Relaxed structures from a DFT study of Br on Se's site at the intrinsic stacking fault on (111) in ZnSe (F-43m)

They can include metastable forms and reference structures, such as a clean host or a free molecule. Learned potentials proposed many of the starting structures, and made any amorphous part.

A guest at one site (BrSe95Zn96, charge +1), relaxed in r2SCAN:
192
Lattice="12.0207 -6.9402 0 0 13.8803 0 0 0 26.1967" pbc="T T T"
Se 6.01 -3.47 2.438
Se 10.018 -3.471 2.439
Se 0 0 2.44
Se 4.007 -0.001 2.439
Se 8.014 0 2.438
Se 2.003 3.47 2.439
Se 6.011 3.47 2.438
Se 10.018 3.47 2.439
Se 0 6.939 2.438
Se 4.007 6.94 2.438
Se 8.015 6.939 2.439
Se 2.004 10.41 2.439
Zn 8.014 -4.627 3.244
Zn 2.004 -1.157 3.247
Zn 6.011 -1.157 3.246
Zn 10.018 -1.157 3.246
Zn 0.001 2.313 3.247
Zn 4.008 2.313 3.244
Zn 8.014 2.313 3.246
Zn 2.004 5.783 3.246
Zn 6.01 5.783 3.246
Zn 10.018 5.783 3.247
Zn 0 9.252 3.244
Zn 4.008 9.253 3.246
Se 8.01 -4.625 5.705
Se 2.004 -1.157 5.711
Se 6.011 -1.156 5.707
Se 10.017 -1.157 5.707
Se 0.001 2.314 5.711
Se 4.012 2.316 5.705
Se 8.015 2.312 5.707
Se 2.005 5.783 5.707
Se 6.011 5.784 5.707
Se 10.017 5.783 5.711
Se 0 9.248 5.705
Se 4.007 9.253 5.707
Zn 10.01 -5.779 6.499
Zn 4.011 -2.316 6.51
Zn 8.014 -2.311 6.514
Zn 2.011 1.161 6.499
Zn 6.013 1.156 6.514
Zn 10.016 1.155 6.514
Zn 0.001 4.631 6.51
Zn 4.008 4.629 6.514
Zn 8.011 4.624 6.51
Zn 2.006 8.095 6.514
Zn 6.009 8.096 6.514
Zn 0.001 11.558 6.499
Se 9.996 -5.771 8.979
Se 4.014 -2.317 8.975
Se 8.012 -2.312 8.976
Se 2.025 1.169 8.979
Se 6.013 1.158 8.976
Se 10.018 1.153 8.976
Se 0 4.634 8.975
Se 4.01 4.628 8.976
Se 8.008 4.623 8.975
Se 2.004 8.094 8.976
Se 6.008 8.098 8.976
Se 0 11.542 8.979
Zn 0 0 9.556
Zn 6.016 -3.473 9.802
Zn 10.019 -3.449 9.786
Zn 4.026 -0.012 9.786
Zn 8.014 0 9.795
Zn 2.003 3.491 9.786
Zn 6.006 3.467 9.802
Zn 9.999 3.46 9.785
Zn 0.001 6.946 9.802
Zn 4.007 6.94 9.795
Zn 7.996 6.928 9.786
Zn 2.023 10.4 9.786
Se 6.014 -3.472 12.264
Se 10.025 -3.448 12.254
Br 0 0 12.265
Se 4.023 -0.018 12.254
Se 8.014 0 12.258
Se 1.996 3.492 12.254
Se 6.008 3.468 12.264
Se 9.994 3.465 12.254
Se 0 6.943 12.264
Se 4.007 6.94 12.258
Se 7.998 6.922 12.254
Se 2.027 10.405 12.254
Zn 4.024 -2.323 13.124
Zn 8.004 -2.302 13.1
Zn 10.012 1.142 13.1
Zn 6.026 1.159 13.1
Zn 0 4.646 13.124
Zn 4.017 4.638 13.1
Zn 7.997 4.617 13.124
Zn 2.009 8.082 13.1
Zn 5.996 8.099 13.1
Zn 9.819 -5.669 13.17
Zn 2.202 1.271 13.17
Zn 0 11.337 13.17
Se 10.013 -5.781 15.57
Se 4.009 -2.315 15.564
Se 8.013 -2.313 15.551
Se 2.009 1.159 15.57
Se 6.012 1.157 15.551
Se 10.017 1.155 15.551
Se 0 4.629 15.564
Se 4.008 4.627 15.551
Se 8.012 4.625 15.564
Se 2.004 8.095 15.551
Se 6.01 8.097 15.551
Se 0 11.561 15.57
Zn 6.016 -3.474 16.387
Zn 10.014 -3.452 16.395
Zn 0 0 16.379
Zn 4.025 -0.006 16.395
Zn 8.014 0 16.383
Zn 2.008 3.488 16.395
Zn 6.005 3.467 16.387
Zn 10.004 3.457 16.395
Zn 0 6.946 16.387
Zn 4.007 6.94 16.383
Zn 7.996 6.934 16.395
Zn 2.018 10.397 16.395
Se 6.011 -3.471 18.829
Se 10.016 -3.47 18.833
Se 0 0 18.818
Se 4.009 0.001 18.833
Se 8.014 0 18.826
Se 2.005 3.47 18.833
Se 6.011 3.47 18.829
Se 10.018 3.468 18.833
Se 0 6.94 18.829
Se 4.007 6.94 18.826
Se 8.013 6.941 18.833
Se 2.004 10.408 18.833
Zn 2.005 -1.158 19.65
Zn 0 2.314 19.65
Zn 10.017 5.782 19.65
Zn 8.011 -4.626 19.655
Zn 6.014 -1.158 19.653
Zn 10.017 -1.154 19.653
Zn 4.01 2.315 19.655
Zn 8.012 2.311 19.653
Zn 2.005 5.786 19.653
Zn 6.008 5.782 19.653
Zn 0 9.25 19.655
Zn 4.01 9.251 19.653
Se 8.014 -4.627 22.1
Se 2.003 -1.156 22.096
Se 6.011 -1.157 22.099
Se 10.017 -1.157 22.098
Se 0 2.312 22.096
Se 4.008 2.313 22.1
Se 8.014 2.313 22.099
Se 2.004 5.783 22.098
Se 6.01 5.783 22.099
Se 10.019 5.784 22.096
Se 0 9.253 22.1
Se 4.007 9.253 22.099
Zn 10.018 -5.784 22.916
Zn 4.007 -2.313 22.914
Zn 8.014 -2.313 22.917
Zn 2.004 1.156 22.916
Zn 6.011 1.156 22.917
Zn 10.017 1.156 22.917
Zn 0 4.626 22.914
Zn 4.007 4.627 22.917
Zn 8.015 4.627 22.914
Zn 2.004 8.096 22.917
Zn 6.01 8.096 22.917
Zn 0 11.567 22.916
Se 10.018 -5.784 25.367
Se 4.007 -2.313 25.365
Se 8.014 -2.314 25.368
Se 2.003 1.156 25.367
Se 6.011 1.156 25.368
Se 10.018 1.157 25.368
Se 0 4.626 25.365
Se 4.007 4.626 25.368
Se 8.015 4.627 25.365
Se 2.004 8.097 25.368
Se 6.011 8.096 25.368
Se 0 11.567 25.367
Zn 6.01 -3.47 26.179
Zn 10.018 -3.471 26.179
Zn 0 0 26.18
Zn 4.007 -0.001 26.179
Zn 8.014 0 26.18
Zn 2.003 3.47 26.179
Zn 6.011 3.47 26.179
Zn 10.018 3.47 26.179
Zn 0 6.939 26.179
Zn 4.007 6.94 26.18
Zn 8.015 6.94 26.179
Zn 2.004 10.41 26.179

A guest at one site (BrSe95Zn96, charge +1), relaxed in r2SCAN:
192
Lattice="12.0207 -6.9402 0 0 13.8803 0 0 0 26.1967" pbc="T T T"
Se 6.01 -3.47 2.442
Se 10.018 -3.47 2.442
Se 0.001 0 2.441
Se 4.007 0 2.441
Se 8.014 0 2.442
Se 2.004 3.47 2.441
Se 6.01 3.47 2.442
Se 10.018 3.47 2.442
Se 0 6.94 2.442
Se 4.007 6.94 2.442
Se 8.014 6.94 2.442
Se 2.004 10.411 2.442
Zn 8.014 -4.627 3.254
Zn 2.004 -1.156 3.255
Zn 6.01 -1.157 3.254
Zn 10.017 -1.157 3.254
Zn 0.001 2.313 3.255
Zn 4.007 2.313 3.255
Zn 8.014 2.313 3.254
Zn 2.004 5.783 3.254
Zn 6.011 5.784 3.254
Zn 10.018 5.784 3.254
Zn 0 9.253 3.254
Zn 4.007 9.253 3.254
Se 8.014 -4.627 5.709
Se 2.004 -1.156 5.712
Se 6.01 -1.157 5.71
Se 10.017 -1.157 5.709
Se 0.001 2.313 5.712
Se 4.007 2.313 5.712
Se 8.014 2.314 5.71
Se 2.004 5.783 5.71
Se 6.011 5.784 5.709
Se 10.018 5.784 5.71
Se 0 9.253 5.709
Se 4.007 9.253 5.709
Zn 10.016 -5.784 6.516
Zn 4.008 -2.314 6.516
Zn 8.014 -2.313 6.517
Zn 2.004 1.157 6.519
Zn 6.012 1.157 6.516
Zn 10.018 1.157 6.518
Zn 0 4.628 6.516
Zn 4.008 4.628 6.516
Zn 8.014 4.627 6.517
Zn 2.004 8.097 6.517
Zn 6.011 8.097 6.518
Zn 0 11.566 6.516
Se 10.014 -5.782 8.978
Se 8.013 -2.313 8.977
Se 12.018 -2.311 8.978
Se 2.004 1.157 8.988
Se 6.014 1.158 8.978
Se 10.018 1.157 8.978
Se 4.01 4.629 8.978
Se 8.015 4.627 8.977
Se 2.004 8.096 8.977
Se 6.011 8.097 8.978
Se 0 11.563 8.978
Se 4.008 11.563 8.978
Zn 6.013 -3.472 9.79
Zn 10.015 -3.469 9.787
Zn 4.016 -0.005 9.776
Zn 8.017 -0.001 9.79
Zn 2.004 3.48 9.776
Zn 6.013 3.472 9.787
Zn 10.015 3.468 9.79
Zn 0 6.943 9.79
Zn 4.008 6.943 9.79
Zn 8.011 6.939 9.79
Zn 12.012 6.935 9.776
Zn 2.004 10.407 9.787
Se 6.013 -3.472 12.259
Se 10.011 -3.467 12.258
Se 4.03 -0.013 12.262
Se 8.017 -0.002 12.258
Se 2.004 3.496 12.262
Se 6.017 3.474 12.258
Se 10.015 3.468 12.258
Se 0 6.943 12.258
Se 4.007 6.943 12.258
Se 8.011 6.939 12.258
Se 11.998 6.927 12.262
Se 2.004 10.403 12.258
Zn 2.004 1.157 12.833
Zn 9.999 -5.772 13.071
Zn 8.009 -2.31 13.085
Zn 12.002 -2.303 13.071
Zn 6.029 1.168 13.071
Zn 10.017 1.157 13.08
Zn 4.026 4.637 13.071
Zn 8.019 4.63 13.085
Zn 2.004 8.091 13.085
Zn 6.011 8.097 13.08
Zn 0.001 11.545 13.071
Zn 4.006 11.545 13.071
Se 10.002 -5.766 15.538
Se 8.01 -2.311 15.547
Se 11.998 -2.309 15.538
Br 2.003 1.157 15.547
Se 6.026 1.174 15.539
Se 10.017 1.157 15.542
Se 4.03 4.631 15.539
Se 8.018 4.629 15.547
Se 2.004 8.092 15.547
Se 6.011 8.097 15.542
Se 0.007 11.545 15.538
Se 4 11.545 15.539
Zn 10 -3.46 16.398
Zn 4.203 -0.113 16.45
Zn 8.029 -0.003 16.379
Zn 12.016 0.015 16.379
Zn 6.028 3.48 16.398
Zn 10.008 3.458 16.379
Zn 2.004 3.697 16.449
Zn 11.825 6.827 16.45
Zn 7.999 6.937 16.379
Zn 4.012 6.955 16.379
Zn 2.004 10.391 16.398
Zn 6.021 10.398 16.379
Se 6.007 -3.469 18.825
Se 10.007 -3.464 18.833
Se 0.005 0.003 18.845
Se 4.002 0.003 18.845
Se 8.012 0.003 18.825
Se 2.004 3.465 18.845
Se 6.021 3.476 18.833
Se 10.021 3.471 18.825
Se -0.001 6.937 18.825
Se 4.008 6.937 18.825
Se 8.016 6.943 18.825
Se 2.004 10.398 18.833
Zn 11.998 -4.614 19.661
Zn 6.023 -1.164 19.665
Zn 10.014 -1.148 19.658
Zn 4.03 2.326 19.66
Zn 8.023 2.312 19.658
Zn 12.015 2.307 19.658
Zn 2.004 5.797 19.665
Zn 6.014 5.792 19.658
Zn 10.005 5.776 19.665
Zn 4.013 9.247 19.658
Zn 8.005 9.252 19.658
Zn 2.004 12.697 19.661
Se 8.012 -4.626 22.101
Se 2.004 -1.157 22.099
Se 6.01 -1.157 22.103
Se 10.016 -1.155 22.101
Se 0 2.314 22.099
Se 4.008 2.314 22.099
Se 8.016 2.314 22.101
Se 2.004 5.783 22.103
Se 6.012 5.785 22.101
Se 10.018 5.784 22.103
Se 0 9.252 22.101
Se 4.008 9.252 22.101
Zn 10.014 -5.782 22.924
Zn 8.015 -2.314 22.925
Zn 12.018 -2.311 22.924
Zn 2.004 1.157 22.922
Zn 6.014 1.158 22.924
Zn 10.017 1.157 22.926
Zn 4.01 4.629 22.924
Zn 8.013 4.626 22.925
Zn 2.004 8.098 22.925
Zn 6.011 8.097 22.926
Zn 0 11.564 22.924
Zn 4.008 11.564 22.924
Se 10.018 -5.783 25.369
Se 4.007 -2.313 25.369
Se 8.014 -2.313 25.37
Se 2.004 1.157 25.367
Se 6.01 1.157 25.369
Se 10.017 1.157 25.371
Se 0 4.626 25.369
Se 4.007 4.626 25.369
Se 8.014 4.627 25.37
Se 2.004 8.097 25.37
Se 6.01 8.097 25.371
Se 0.001 11.567 25.369
Zn 6.01 -3.47 26.188
Zn 10.017 -3.47 26.188
Zn 0 0 26.187
Zn 4.007 0 26.187
Zn 8.014 0 26.188
Zn 2.004 3.47 26.187
Zn 6.011 3.47 26.188
Zn 10.018 3.47 26.188
Zn 0 6.94 26.188
Zn 4.007 6.94 26.188
Zn 8.014 6.94 26.188
Zn 2.004 10.41 26.188

A guest at one site (BrSe95Zn96, charge +1), relaxed in r2SCAN:
192
Lattice="12.0207 -6.9402 0 0 13.8803 0 0 0 26.1967" pbc="T T T"
Se 6.011 -3.471 2.435
Se 10.013 -3.467 2.434
Se 0 0 2.439
Se 4.008 0 2.439
Se 8.015 0.001 2.435
Se 2.004 3.471 2.439
Se 6.015 3.473 2.434
Se 10.018 3.469 2.435
Se -0.001 6.941 2.435
Se 4.008 6.941 2.435
Se 8.013 6.941 2.435
Se 2.004 10.405 2.434
Zn 12.014 -4.622 3.227
Zn 6.015 -1.159 3.237
Zn 10.018 -1.155 3.243
Zn 4.015 2.318 3.227
Zn 8.016 2.313 3.243
Zn 12.019 2.313 3.243
Zn 2.004 5.788 3.237
Zn 6.011 5.786 3.243
Zn 10.014 5.782 3.237
Zn 4.009 9.253 3.243
Zn 8.012 9.253 3.243
Zn 2.004 12.715 3.227
Se 8.013 -4.627 5.706
Se 12 -4.614 5.706
Se 6.021 -1.162 5.702
Se 10.017 -1.155 5.706
Se 4.028 2.326 5.706
Se 8.015 2.313 5.706
Se 2.004 5.796 5.702
Se 6.01 5.785 5.706
Se 10.007 5.778 5.702
Se -0.001 9.253 5.706
Se 4.008 9.253 5.706
Se 2.004 12.7 5.706
Zn 2.004 1.157 6.279
Zn 4.03 -2.319 6.509
Zn 8.023 -2.318 6.526
Zn 6.027 1.14 6.509
Zn 10.017 1.157 6.519
Zn 8.005 4.622 6.526
Zn 11.998 4.622 6.509
Zn 0.007 4.65 6.509
Zn 4 4.65 6.509
Zn 2.004 8.108 6.526
Zn 6.011 8.097 6.519
Zn 10.001 8.08 6.509
Se 10.002 -5.768 8.972
Se 8.012 -2.312 8.983
Se 12 -2.307 8.972
Br 2.004 1.157 8.984
Se 6.026 1.172 8.972
Se 10.017 1.157 8.977
Se 4.028 4.633 8.972
Se 8.016 4.628 8.983
Se 2.004 8.095 8.983
Se 6.01 8.097 8.977
Se 0.005 11.546 8.972
Se 4.001 11.546 8.972
Zn 10.002 -3.461 9.837
Zn 8.029 -0.003 9.817
Zn 12.016 0.015 9.817
Zn 6.026 3.479 9.837
Zn 10.007 3.458 9.817
Zn 7.998 6.937 9.817
Zn 4.012 6.955 9.817
Zn 2.004 10.393 9.837
Zn 6.021 10.399 9.817
Zn 4.205 -0.114 9.889
Zn 2.003 3.699 9.889
Zn 11.822 6.826 9.889
Se 6.011 -3.471 12.268
Se 10.016 -3.469 12.278
Se 4.012 -0.003 12.289
Se 8.015 0 12.268
Se 2.004 3.476 12.289
Se 6.012 3.471 12.278
Se 10.016 3.469 12.268
Se 0 6.942 12.268
Se 4.007 6.942 12.268
Se 8.013 6.94 12.268
Se 12.016 6.938 12.289
Se 2.003 10.409 12.278
Zn 8.009 -2.311 13.108
Zn 12.006 -2.301 13.117
Zn 2.003 1.157 13.103
Zn 6.028 1.163 13.117
Zn 10.017 1.157 13.105
Zn 4.021 4.639 13.117
Zn 8.018 4.63 13.108
Zn 12.017 4.608 13.117
Zn 2.003 8.092 13.108
Zn 6.01 8.097 13.105
Zn 9.999 8.103 13.117
Zn 4.01 11.548 13.117
Se 2.004 1.157 15.546
Se 10.016 -5.783 15.56
Se 4.007 -2.315 15.56
Se 8.013 -2.313 15.556
Se 6.012 1.157 15.56
Se 10.017 1.157 15.554
Se -0.001 4.628 15.56
Se 4.008 4.628 15.56
Se 8.015 4.627 15.556
Se 2.004 8.096 15.556
Se 6.01 8.097 15.554
Se 0 11.565 15.56
Zn 6.013 -3.472 16.382
Zn 10.015 -3.468 16.383
Zn -0.001 -0.001 16.38
Zn 4.008 -0.001 16.38
Zn 8.017 -0.001 16.382
Zn 2.004 3.471 16.38
Zn 6.013 3.472 16.383
Zn 10.015 3.468 16.382
Zn -0.001 6.943 16.382
Zn 4.008 6.943 16.382
Zn 8.011 6.939 16.382
Zn 2.004 10.407 16.383
Se 6.011 -3.47 18.827
Se 10.017 -3.47 18.828
Se 0.001 0.001 18.825
Se 4.006 0.001 18.825
Se 8.014 0 18.827
Se 2.004 3.469 18.825
Se 6.011 3.47 18.828
Se 10.017 3.47 18.827
Se 0 6.94 18.827
Se 4.007 6.94 18.827
Se 8.014 6.94 18.827
Se 2.004 10.41 18.828
Zn 8.014 -4.627 19.645
Zn 2.004 -1.157 19.644
Zn 6.01 -1.157 19.643
Zn 10.018 -1.156 19.645
Zn 0 2.314 19.644
Zn 4.008 2.314 19.644
Zn 8.014 2.313 19.645
Zn 2.004 5.783 19.643
Zn 6.011 5.784 19.645
Zn 10.018 5.784 19.643
Zn 0 9.253 19.645
Zn 4.007 9.253 19.645
Se 8.014 -4.627 22.096
Se 2.004 -1.156 22.095
Se 6.01 -1.156 22.094
Se 10.018 -1.157 22.096
Se 0.001 2.313 22.095
Se 4.007 2.313 22.095
Se 8.014 2.313 22.096
Se 2.004 5.783 22.094
Se 6.011 5.783 22.096
Se 10.018 5.784 22.094
Se 0 9.254 22.096
Se 4.007 9.254 22.096
Zn 10.018 -5.784 22.908
Zn 4.007 -2.313 22.908
Zn 8.014 -2.313 22.907
Zn 2.004 1.157 22.908
Zn 6.011 1.157 22.908
Zn 10.018 1.157 22.908
Zn 0.001 4.627 22.908
Zn 4.007 4.627 22.908
Zn 8.015 4.627 22.907
Zn 2.004 8.096 22.907
Zn 6.011 8.097 22.908
Zn 0 11.567 22.908
Se 10.018 -5.784 25.364
Se 4.007 -2.313 25.364
Se 8.013 -2.313 25.363
Se 2.004 1.157 25.365
Se 6.011 1.157 25.364
Se 10.018 1.157 25.363
Se 0.001 4.627 25.364
Se 4.007 4.627 25.364
Se 8.015 4.627 25.363
Se 2.004 8.096 25.363
Se 6.011 8.097 25.363
Se 0 11.567 25.364
Zn 6.011 -3.471 26.171
Zn 10.017 -3.469 26.169
Zn 0 0 26.172
Zn 4.007 0 26.172
Zn 8.015 0 26.171
Zn 2.004 3.47 26.172
Zn 6.012 3.471 26.169
Zn 10.017 3.47 26.171
Zn 0 6.941 26.171
Zn 4.008 6.941 26.171
Zn 8.014 6.94 26.171
Zn 2.004 10.409 26.169

A guest at one site (BrSe95Zn96, charge +1), relaxed in r2SCAN:
192
Lattice="12.0207 -6.9402 0 0 13.8803 0 0 0 26.1967" pbc="T T T"
Se 6.008 -3.468 2.438
Se 9.997 -3.464 2.429
Br 0 0.001 2.441
Se 4.022 0.015 2.429
Se 8.014 0.001 2.434
Se 2.023 3.477 2.429
Se 6.013 3.472 2.438
Se 10.022 3.451 2.429
Se 0 6.938 2.438
Se 4.007 6.941 2.434
Se 7.999 6.955 2.429
Se 1.999 10.391 2.429
Zn 7.999 -4.617 3.285
Zn 2.2 -1.269 3.344
Zn 6.026 -1.159 3.269
Zn 10.013 -1.141 3.269
Zn 4.022 2.323 3.285
Zn 8.003 2.303 3.269
Zn 0 2.541 3.344
Zn 9.821 5.671 3.344
Zn 2.008 5.8 3.269
Zn 5.995 5.781 3.269
Zn 0 9.237 3.285
Zn 4.018 9.243 3.269
Se 8.004 -4.62 5.722
Se 1.999 -1.153 5.738
Se 6.008 -1.154 5.715
Se 10.016 -1.159 5.715
Se 0 2.309 5.738
Se 4.016 2.32 5.722
Se 8.017 2.315 5.715
Se 2.004 5.781 5.715
Se 6.013 5.787 5.715
Se 10.022 5.787 5.738
Se 0 9.244 5.722
Se 4.004 9.255 5.715
Zn 8.011 -2.305 6.548
Zn 6.018 1.156 6.548
Zn 10.012 1.152 6.548
Zn 4.01 4.635 6.548
Zn 2.009 8.092 6.548
Zn 6.002 8.096 6.548
Zn 9.994 -5.769 6.553
Zn 4.02 -2.32 6.556
Zn 2.027 1.171 6.553
Zn 0 4.643 6.556
Zn 8.001 4.62 6.556
Zn 0 11.541 6.553
Se 10.017 -5.782 8.99
Se 4.007 -2.312 8.994
Se 8.013 -2.311 8.99
Se 2.004 1.158 8.99
Se 6.012 1.158 8.99
Se 10.017 1.156 8.99
Se 0 4.628 8.993
Se 4.008 4.629 8.99
Se 8.014 4.628 8.994
Se 2.004 8.096 8.99
Se 6.009 8.098 8.99
Se 0 11.567 8.99
Zn 6.012 -3.47 9.82
Zn 10.015 -3.467 9.819
Zn 0 0.001 9.818
Zn 4.01 0.002 9.819
Zn 8.014 0.001 9.821
Zn 2.006 3.474 9.819
Zn 6.009 3.47 9.82
Zn 10.017 3.468 9.819
Zn 0 6.943 9.82
Zn 4.007 6.941 9.821
Zn 8.01 6.942 9.819
Zn 2.004 10.408 9.819
Se 6.011 -3.469 12.27
Se 10.017 -3.469 12.27
Se 0 0.001 12.268
Se 4.007 0.001 12.27
Se 8.014 0.001 12.271
Se 2.004 3.471 12.27
Se 6.01 3.471 12.27
Se 10.017 3.471 12.27
Se 0 6.941 12.27
Se 4.007 6.941 12.271
Se 8.014 6.941 12.27
Se 2.003 10.411 12.27
Zn 10.017 -5.783 13.095
Zn 4.007 -2.313 13.095
Zn 8.014 -2.313 13.096
Zn 2.003 1.158 13.095
Zn 6.01 1.158 13.096
Zn 10.017 1.158 13.096
Zn 0 4.628 13.095
Zn 4.007 4.628 13.096
Zn 8.014 4.628 13.095
Zn 2.003 8.098 13.096
Zn 6.01 8.098 13.096
Zn 0 11.568 13.095
Se 10.017 -5.783 15.55
Se 4.007 -2.312 15.55
Se 8.014 -2.313 15.551
Se 2.003 1.157 15.55
Se 6.01 1.157 15.551
Se 10.017 1.158 15.551
Se 0 4.628 15.55
Se 4.007 4.627 15.551
Se 8.014 4.628 15.55
Se 2.003 8.098 15.551
Se 6.011 8.098 15.551
Se 0 11.568 15.55
Zn 6.01 -3.469 16.365
Zn 10.018 -3.469 16.365
Zn 0 0.001 16.365
Zn 4.007 0.001 16.365
Zn 8.014 0.001 16.364
Zn 2.003 3.471 16.365
Zn 6.01 3.471 16.365
Zn 10.017 3.471 16.365
Zn 0 6.941 16.365
Zn 4.007 6.941 16.364
Zn 8.014 6.941 16.365
Zn 2.004 10.412 16.365
Se 6.01 -3.469 18.82
Se 10.018 -3.469 18.821
Se 0 0.001 18.821
Se 4.007 0.001 18.821
Se 8.014 0.001 18.819
Se 2.003 3.471 18.821
Se 6.011 3.471 18.82
Se 10.017 3.471 18.821
Se 0 6.94 18.82
Se 4.007 6.941 18.819
Se 8.014 6.941 18.821
Se 2.004 10.411 18.821
Zn 8.013 -4.625 19.626
Zn 2.004 -1.156 19.628
Zn 6.011 -1.156 19.628
Zn 10.017 -1.155 19.628
Zn 0 2.314 19.628
Zn 4.008 2.315 19.626
Zn 8.014 2.314 19.628
Zn 2.004 5.785 19.627
Zn 6.01 5.785 19.628
Zn 10.017 5.784 19.628
Zn 0 9.254 19.626
Zn 4.007 9.254 19.628
Se 8.01 -4.623 22.087
Se 2.004 -1.156 22.091
Se 6.012 -1.155 22.088
Se 10.016 -1.155 22.088
Se 0 2.315 22.092
Se 4.011 2.317 22.087
Se 8.014 2.313 22.088
Se 2.004 5.785 22.088
Se 6.009 5.785 22.088
Se 10.017 5.784 22.092
Se 0 9.25 22.087
Se 4.007 9.253 22.088
Zn 10.01 -5.778 22.881
Zn 4.011 -2.315 22.889
Zn 8.014 -2.31 22.896
Zn 2.011 1.162 22.881
Zn 6.012 1.157 22.896
Zn 10.016 1.157 22.896
Zn 0 4.632 22.889
Zn 4.007 4.63 22.896
Zn 8.01 4.626 22.889
Zn 2.005 8.097 22.896
Zn 6.009 8.097 22.896
Zn 0 11.56 22.881
Se 9.997 -5.77 25.359
Se 4.017 -2.318 25.354
Se 8.014 -2.311 25.359
Se 2.024 1.17 25.359
Se 6.011 1.157 25.359
Se 10.016 1.158 25.359
Se 0 4.64 25.354
Se 4.007 4.629 25.359
Se 8.004 4.622 25.354
Se 2.004 8.098 25.359
Se 6.01 8.097 25.359
Se 0 11.544 25.359
Zn 0 0.001 25.933
Zn 6.02 -3.474 26.178
Zn 10.025 -3.446 26.162
Zn 4.023 -0.017 26.162
Zn 8.014 0.001 26.173
Zn 1.996 3.494 26.162
Zn 6.001 3.466 26.178
Zn 9.994 3.466 26.162
Zn 4.007 6.941 26.173
Zn 7.998 6.923 26.162
Zn 0 6.952 26.178
Zn 2.027 10.406 26.162
